Relaxed structures: F-43m CdTe(110) on P43212 Y2Ge2O7(101)

3 cells of CdTe(110) on 1 of Y2Ge2O7(101), with [001] along [010]; the film is strained by +4.2% and +2.0% in the plane and −2.8% along its normal. The learned potential PET-MAD placed the film on the substrate, for up to three pairs of terminations. DFT then relaxed up to 6 Å on each side of the interface, with the rest of the substrate held and the rest of the film rigid, and the same atoms of each slab alone.

The interface (30 Cd, 32 Ge, 112 O, 30 Te and 32 Y atoms), relaxed in r2SCAN+rVV10:
236
Lattice="6.7994 0 0 0 14.1234 0 0 0 60.48" pbc="T T F"
O 2.421 1.468 7.437
O 5.417 2.3 7.713
O 4.048 9.104 8.242
Ge 3.869 1.827 8.333
O 4.737 5.923 8.405
Y 0.646 2.304 8.451
O 0.584 5.017 8.632
O 3.194 12.303 8.671
Y 2.759 5.39 8.768
O 1.237 10.035 9.129
Y 1.169 12.264 9.052
O 5.82 11.901 9.184
O 3.064 3.197 9.267
Ge 2.811 9.293 9.418
O 4.403 0.583 9.529
Ge 6.076 5.863 9.476
Y 5.764 9.572 9.518
Ge 4.454 12.935 9.641
O 0.821 0.243 9.66
O 2.321 7.612 9.904
O 6.211 7.47 10.272
O 0.511 2.727 10.539
O 3.81 9.962 10.723
O 2.461 5.296 10.875
O 5.648 4.997 11.01
Ge 0.949 0.079 11.387
O 1.187 12.366 11.426
O 4.352 12.832 11.407
Y 2.582 3.229 11.522
Ge 2.408 6.887 11.532
Ge 6.121 3.414 11.599
O 6.333 9.947 11.793
O 4.663 2.555 11.969
O 2.269 0.984 12.129
O 6.549 0.476 12.546
O 3.664 7.562 12.49
Y 5.854 7.772 12.616
Ge 0.654 11.067 12.623
Y 4.252 11.009 12.668
Y 4.371 0.48 12.838
O 1.148 6.968 12.766
O 0.43 3.453 12.976
O 2.148 10.304 13.158
O 2.873 4.494 13.335
O 6.273 11.735 13.725
O 5.547 5.925 13.903
Y 1.001 1.577 14.217
O 3.828 12.758 14.171
Y 0.845 5.179 14.346
Y 2.398 8.413 14.342
O 4.497 9.311 14.324
Ge 4.078 5.144 14.409
O 3.186 1.604 14.566
O 0.214 8.693 14.551
O 5.702 1.08 14.966
O 2.971 6.277 15.227
O 1.252 13.687 15.178
O 4.743 3.874 15.453
Ge 4.439 2.138 15.647
O 0.973 3.347 15.638
Ge 5.76 9.319 15.582
Ge 2.722 12.841 15.566
Y 5.954 12.913 15.57
O 2.056 11.279 16.077
O 0.526 6.104 16.33
O 5.827 10.84 16.423
O 2.427 8.662 16.597
O 3.926 13.399 16.69
O 5.456 8.223 16.943
O 4.372 2.032 17.382
Ge 1.04 3.241 17.373
Ge 2.36 10.183 17.439
Y 2.554 6.589 17.45
Ge 6.121 6.661 17.454
O 1.344 1.505 17.567
O 4.652 5.815 17.842
O 6.371 13.226 17.793
O 2.303 4.299 18.054
O 6.585 3.775 18.454
O 3.614 10.809 18.469
Ge 0.678 0.235 18.611
Y 4.245 0.2 18.674
O 1.097 10.191 18.697
Y 5.798 11.09 18.679
Y 4.401 3.802 18.803
O 0.428 6.744 18.849
O 2.148 13.577 19.117
O 2.873 7.768 19.295
O 6.273 0.885 19.685
O 5.547 9.198 19.863
O 3.828 1.908 20.131
Y 1.001 4.851 20.177
Y 0.845 8.452 20.305
Y 2.398 11.686 20.301
O 4.497 12.585 20.283
Ge 4.078 8.417 20.368
O 3.186 4.878 20.526
O 0.214 11.966 20.511
O 5.702 4.354 20.925
O 1.252 2.837 21.138
O 2.971 9.55 21.187
O 4.743 7.148 21.413
Ge 2.722 1.991 21.526
Y 5.954 2.063 21.53
Ge 5.76 12.592 21.541
Ge 4.439 5.411 21.607
O 0.973 6.621 21.598
O 2.056 0.429 22.037
O 0.526 9.377 22.29
O 5.827 14.114 22.383
O 3.926 2.549 22.65
O 2.427 11.936 22.557
O 5.456 11.497 22.902
O 4.372 5.305 23.342
Ge 1.04 6.515 23.332
Y 2.554 9.863 23.41
Ge 6.121 9.934 23.414
Ge 2.36 13.457 23.398
O 1.344 4.778 23.527
O 6.371 2.376 23.753
O 4.652 9.089 23.802
O 2.303 7.572 24.014
O 6.585 7.048 24.413
O 3.614 14.083 24.428
Y 5.798 0.24 24.638
Ge 0.678 3.509 24.571
Y 4.245 3.474 24.634
O 1.097 13.464 24.656
Y 4.401 7.075 24.763
O 0.428 10.018 24.809
O 2.148 2.727 25.077
O 2.873 11.041 25.254
O 6.273 4.158 25.645
O 5.558 12.475 25.807
O 3.829 5.188 26.138
Y 0.98 8.126 26.109
Y 2.398 0.84 26.317
O 4.501 1.71 26.293
O 3.163 8.192 26.347
Y 0.848 11.724 26.305
Ge 4.082 11.72 26.309
O 0.217 1.121 26.466
O 5.658 7.635 26.874
O 1.222 6.088 27.081
O 3.001 12.832 27.159
O 4.802 10.441 27.335
Ge 4.381 8.735 27.429
Ge 5.786 1.717 27.529
Ge 2.654 5.187 27.477
Y 5.903 5.375 27.486
O 1.03 9.849 27.547
O 2.097 3.586 27.946
O 5.856 3.304 28.256
O 0.576 12.696 28.256
O 2.423 1.028 28.6
O 3.737 5.762 28.719
O 5.665 0.763 29.014
O 4.069 8.577 29.11
Ge 1.252 9.847 29.287
Ge 2.38 2.583 29.4
Y 2.613 13.089 29.414
Ge 6.303 13.275 29.517
O 1.349 8.062 29.632
O 6.355 5.604 29.702
O 2.627 10.851 29.68
O 4.801 12.429 29.808
O 3.806 2.927 30.291
O 6.785 10.428 30.276
Y 5.841 3.52 30.407
Y 4.71 10.259 30.375
Y 3.453 6.97 30.481
O 1.082 2.748 30.591
Ge 0.15 7.036 30.59
O 0.729 13.389 30.778
O 5.514 7.813 31.165
O 1.468 6.38 31.532
Te 3.558 0.086 32.553
Cd 2.251 2.571 32.58
Cd 1.394 12.354 32.641
Te 3.921 4.866 32.915
Te 3.039 9.645 32.912
Cd 2.109 6.995 33.563
Te 0.258 2.396 34.805
Cd 5.139 0.191 34.895
Cd 5.083 9.655 34.851
Te 6.759 11.948 34.986
Cd 5.497 4.687 35.224
Te 6.714 7.253 35.171
Te 3.48 0.138 37.22
Cd 1.837 2.492 37.221
Te 3.48 4.846 37.22
Cd 1.837 7.2 37.221
Te 3.48 9.554 37.22
Cd 1.837 11.908 37.221
Cd 5.237 0.138 39.464
Te 0.081 2.492 39.463
Cd 5.237 4.846 39.464
Te 0.081 7.2 39.463
Cd 5.237 9.554 39.464
Te 0.081 11.908 39.463
Te 3.48 0.138 41.706
Cd 1.837 2.492 41.707
Te 3.48 4.846 41.706
Cd 1.837 7.2 41.707
Te 3.48 9.554 41.706
Cd 1.837 11.908 41.707
Te 0.081 2.492 43.949
Te 0.081 7.2 43.949
Te 0.081 11.908 43.949
Cd 5.237 0.138 43.95
Cd 5.237 4.846 43.95
Cd 5.237 9.554 43.95
Te 3.48 0.138 46.192
Cd 1.837 2.492 46.194
Te 3.48 4.846 46.192
Cd 1.837 7.2 46.194
Te 3.48 9.554 46.192
Cd 1.837 11.908 46.194
Cd 5.237 0.138 48.437
Te 0.081 2.492 48.435
Cd 5.237 4.846 48.437
Te 0.081 7.2 48.435
Cd 5.237 9.554 48.437
Te 0.081 11.908 48.435
Te 3.441 0.151 50.654
Cd 1.802 2.506 50.748
Te 3.441 4.859 50.654
Cd 1.802 7.214 50.748
Te 3.441 9.567 50.654
Cd 1.802 11.922 50.748
Cd 5.715 0.156 52.277
Cd 5.715 4.864 52.277
Cd 5.715 9.572 52.277
Te 0.192 2.509 53.057
Te 0.192 7.217 53.057
Te 0.192 11.924 53.057

The strained slab of F-43m CdTe(110) alone (30 Cd and 30 Te atoms), relaxed in r2SCAN+rVV10:
60
Lattice="6.7994 0 0 0 14.1234 0 0 0 33.6" pbc="T T F"
Te 3.604 0.146 6.571
Te 3.604 4.854 6.571
Te 3.604 9.562 6.571
Cd 2.328 2.502 7.352
Cd 2.328 7.21 7.352
Cd 2.329 11.917 7.352
Cd 5.215 0.144 8.879
Cd 5.215 4.852 8.879
Cd 5.215 9.56 8.879
Te 0.054 2.497 8.974
Te 0.054 7.205 8.974
Te 0.054 11.912 8.974
Te 3.493 0.13 11.192
Cd 1.849 2.484 11.193
Te 3.493 4.837 11.192
Cd 1.849 7.191 11.193
Te 3.493 9.545 11.192
Cd 1.849 11.899 11.193
Cd 5.249 0.13 13.436
Te 0.093 2.484 13.435
Cd 5.249 4.838 13.436
Te 0.093 7.191 13.435
Cd 5.249 9.545 13.436
Te 0.093 11.899 13.435
Te 3.493 0.13 15.678
Cd 1.849 2.484 15.68
Te 3.493 4.837 15.678
Cd 1.849 7.191 15.68
Te 3.493 9.545 15.678
Cd 1.849 11.899 15.68
Cd 5.249 0.13 17.922
Te 0.093 2.484 17.921
Cd 5.249 4.838 17.922
Te 0.093 7.191 17.921
Cd 5.249 9.545 17.922
Te 0.093 11.899 17.921
Te 3.493 0.13 20.164
Cd 1.849 2.484 20.166
Te 3.493 4.837 20.164
Cd 1.849 7.191 20.166
Te 3.493 9.545 20.164
Cd 1.849 11.899 20.166
Cd 5.249 0.13 22.409
Te 0.093 2.484 22.407
Cd 5.249 4.838 22.409
Te 0.093 7.191 22.407
Cd 5.249 9.545 22.409
Te 0.093 11.899 22.407
Te 3.454 0.143 24.627
Te 3.454 4.851 24.627
Te 3.454 9.558 24.627
Cd 1.815 2.498 24.72
Cd 1.815 7.206 24.72
Cd 1.815 11.914 24.72
Cd 5.728 0.148 26.249
Cd 5.728 4.856 26.249
Cd 5.728 9.563 26.249
Te 0.204 2.5 27.029
Te 0.204 7.208 27.029
Te 0.204 11.916 27.029

The interface (30 Cd, 32 Ge, 112 O, 30 Te and 32 Y atoms), relaxed in r2SCAN+rVV10:
236
Lattice="6.7994 0 0 0 14.1234 0 0 0 60.48" pbc="T T F"
O 1.299 0.861 7.233
O 6.768 3.418 7.404
O 2.406 5.113 7.904
Y 1.887 2.928 8.113
Ge 0.976 14.079 8.639
O 1.179 12.294 8.658
Ge 5.807 3.835 8.755
O 5.418 5.524 8.928
O 4.41 2.748 8.996
O 6.113 9.876 9.105
Ge 2.733 6.063 9.26
O 2.206 0.86 9.646
O 6.398 0.31 9.693
O 3.642 7.519 9.686
Ge 0.587 10.986 9.729
Y 5.89 7.494 9.775
O 0.324 3.405 10.077
O 1.227 6.745 10.096
Y 4.346 0.94 10.167
O 2.123 10.243 10.179
Y 4.312 10.895 10.206
O 2.994 4.734 10.535
O 6.319 11.672 10.959
Y 0.964 1.578 11.418
O 3.844 12.744 11.395
O 5.551 6.183 11.537
Y 0.751 5.111 11.648
Y 2.314 8.382 11.556
O 0.143 8.705 11.735
O 4.356 9.403 11.729
Ge 4.121 5.256 11.799
O 3.147 1.777 11.899
O 5.656 1.132 12.204
O 2.912 6.292 12.544
O 1.266 13.7 12.457
O 4.804 3.92 12.722
Ge 5.75 9.303 12.847
Ge 2.733 12.839 12.819
Y 5.974 12.91 12.801
Ge 4.444 2.196 12.949
O 0.965 3.321 12.915
O 2.056 11.279 13.348
O 0.526 6.104 13.6
O 5.827 10.84 13.693
O 2.427 8.662 13.867
O 3.926 13.399 13.96
O 5.456 8.223 14.213
Ge 1.04 3.241 14.643
O 4.372 2.032 14.652
Y 2.554 6.589 14.72
Ge 6.121 6.661 14.724
Ge 2.36 10.183 14.709
O 1.344 1.505 14.837
O 4.652 5.815 15.112
O 6.371 13.226 15.063
O 2.303 4.299 15.324
O 6.585 3.775 15.724
O 3.614 10.809 15.739
Ge 0.678 0.235 15.882
Y 4.245 0.2 15.944
Y 5.798 11.09 15.949
O 1.097 10.191 15.967
Y 4.401 3.802 16.073
O 0.428 6.744 16.119
O 2.148 13.577 16.387
O 2.873 7.768 16.565
O 6.273 0.885 16.955
O 5.547 9.198 17.133
O 3.828 1.908 17.401
Y 1.001 4.851 17.447
Ge 4.078 8.417 17.639
Y 0.845 8.452 17.576
Y 2.398 11.686 17.571
O 4.497 12.585 17.553
O 3.186 4.878 17.796
O 0.214 11.966 17.781
O 5.702 4.354 18.196
O 1.252 2.837 18.408
O 2.971 9.55 18.457
O 4.743 7.148 18.683
Ge 2.722 1.991 18.796
Y 5.954 2.063 18.8
Ge 5.76 12.592 18.811
Ge 4.439 5.411 18.877
O 0.973 6.621 18.868
O 2.056 0.429 19.307
O 0.526 9.377 19.56
O 5.827 14.114 19.653
O 2.427 11.936 19.827
O 3.926 2.549 19.92
O 5.456 11.497 20.172
O 4.372 5.305 20.612
Ge 1.04 6.515 20.603
Y 2.554 9.863 20.68
Ge 6.121 9.934 20.684
Ge 2.36 13.457 20.668
O 1.344 4.778 20.797
O 6.371 2.376 21.023
O 4.652 9.089 21.072
O 2.303 7.572 21.284
O 6.585 7.048 21.684
O 3.614 14.083 21.699
Ge 0.678 3.509 21.841
Y 5.798 0.24 21.908
Y 4.245 3.474 21.904
O 1.097 13.464 21.926
Y 4.401 7.075 22.033
O 0.428 10.018 22.079
O 2.148 2.727 22.347
O 2.873 11.041 22.525
O 6.273 4.158 22.915
O 5.547 12.472 23.092
O 3.828 5.182 23.36
Y 1.001 8.124 23.407
Y 2.398 0.836 23.531
O 4.497 1.735 23.513
Y 0.845 11.726 23.535
Ge 4.078 11.691 23.598
O 0.214 1.117 23.741
O 3.186 8.151 23.756
O 5.702 7.627 24.155
O 1.252 6.111 24.367
O 2.971 12.824 24.417
O 4.743 10.421 24.642
Ge 5.76 1.742 24.771
Ge 2.722 5.265 24.755
Y 5.954 5.337 24.76
Ge 4.439 8.685 24.837
O 0.973 9.894 24.827
O 2.056 3.702 25.267
O 0.526 12.651 25.519
O 5.827 3.263 25.612
O 2.427 1.086 25.787
O 3.926 5.822 25.88
O 5.48 0.663 26.157
O 4.39 8.595 26.563
Ge 1.03 9.788 26.553
Ge 2.308 2.605 26.659
Y 2.577 13.164 26.678
Ge 6.144 13.22 26.667
O 1.319 8.053 26.794
O 6.349 5.699 26.95
O 4.672 12.377 27.04
O 2.282 10.832 27.242
O 6.572 10.264 27.649
O 0.936 2.439 27.756
O 3.507 3.228 27.753
Y 5.734 3.474 27.846
Ge 0.747 6.706 27.756
Y 4.244 6.76 27.794
Y 4.385 10.362 28.035
O 2.216 5.895 28.136
O 0.441 13.292 28.098
O 2.852 0.295 28.51
O 6.425 7.124 29.092
O 5.525 1.734 29.211
O 4.634 5.044 29.332
O 3.918 8.423 29.263
Y 0.847 0.959 29.441
Y 0.994 11.235 29.365
O 0.341 4.418 29.538
Ge 4.008 0.968 29.646
O 3.149 11.531 29.638
Y 2.541 4.377 29.792
O 5.655 10.912 30.081
Ge 6.076 5.606 30.221
O 1.29 9.169 30.171
O 2.84 2.069 30.441
O 4.731 13.752 30.54
Ge 2.722 8.213 30.621
Ge 4.393 12.028 30.773
O 2.401 6.488 30.857
Y 5.87 8.647 30.936
O 5.755 6.535 31.588
O 3.817 8.894 31.812
Te 1.025 13.213 32.092
O 4.289 11.787 32.458
Te 0.684 3.715 32.772
Cd 2.358 1.481 32.939
Cd 2.05 6.187 33.159
Te 0.76 8.684 33.48
Cd 3.05 10.242 33.472
Cd 5.567 12.969 33.903
Te 4.256 1.17 34.953
Te 4.136 5.83 35.077
Cd 5.909 3.527 35.174
Cd 5.619 8.167 35.488
Te 4.636 10.797 35.642
Cd 2.481 1.097 37.43
Te 0.837 3.451 37.429
Cd 2.481 5.805 37.43
Te 0.837 8.159 37.429
Cd 2.481 10.513 37.43
Te 0.837 12.867 37.429
Te 4.237 1.097 39.672
Cd 5.88 3.451 39.673
Te 4.237 5.805 39.672
Cd 5.88 8.159 39.673
Te 4.237 10.513 39.672
Cd 5.88 12.867 39.673
Cd 2.481 1.097 41.917
Te 0.837 3.451 41.915
Cd 2.481 5.805 41.917
Te 0.837 8.159 41.915
Cd 2.481 10.513 41.917
Te 0.837 12.867 41.915
Te 4.237 1.097 44.158
Cd 5.88 3.451 44.16
Te 4.237 5.805 44.158
Cd 5.88 8.159 44.16
Te 4.237 10.513 44.158
Cd 5.88 12.867 44.16
Cd 2.481 1.097 46.403
Te 0.837 3.451 46.401
Cd 2.481 5.805 46.403
Te 0.837 8.159 46.401
Cd 2.481 10.513 46.403
Te 0.837 12.867 46.401
Te 4.237 1.097 48.644
Cd 5.88 3.451 48.646
Te 4.237 5.805 48.644
Cd 5.88 8.159 48.646
Te 4.237 10.513 48.644
Cd 5.88 12.867 48.646
Te 0.876 3.464 50.864
Te 0.876 8.172 50.864
Te 0.876 12.88 50.864
Cd 2.515 1.111 50.957
Cd 2.515 5.819 50.957
Cd 2.515 10.527 50.957
Cd 5.402 3.469 52.486
Cd 5.402 8.177 52.486
Cd 5.402 12.885 52.486
Te 4.126 1.114 53.266
Te 4.126 5.822 53.266
Te 4.126 10.529 53.266
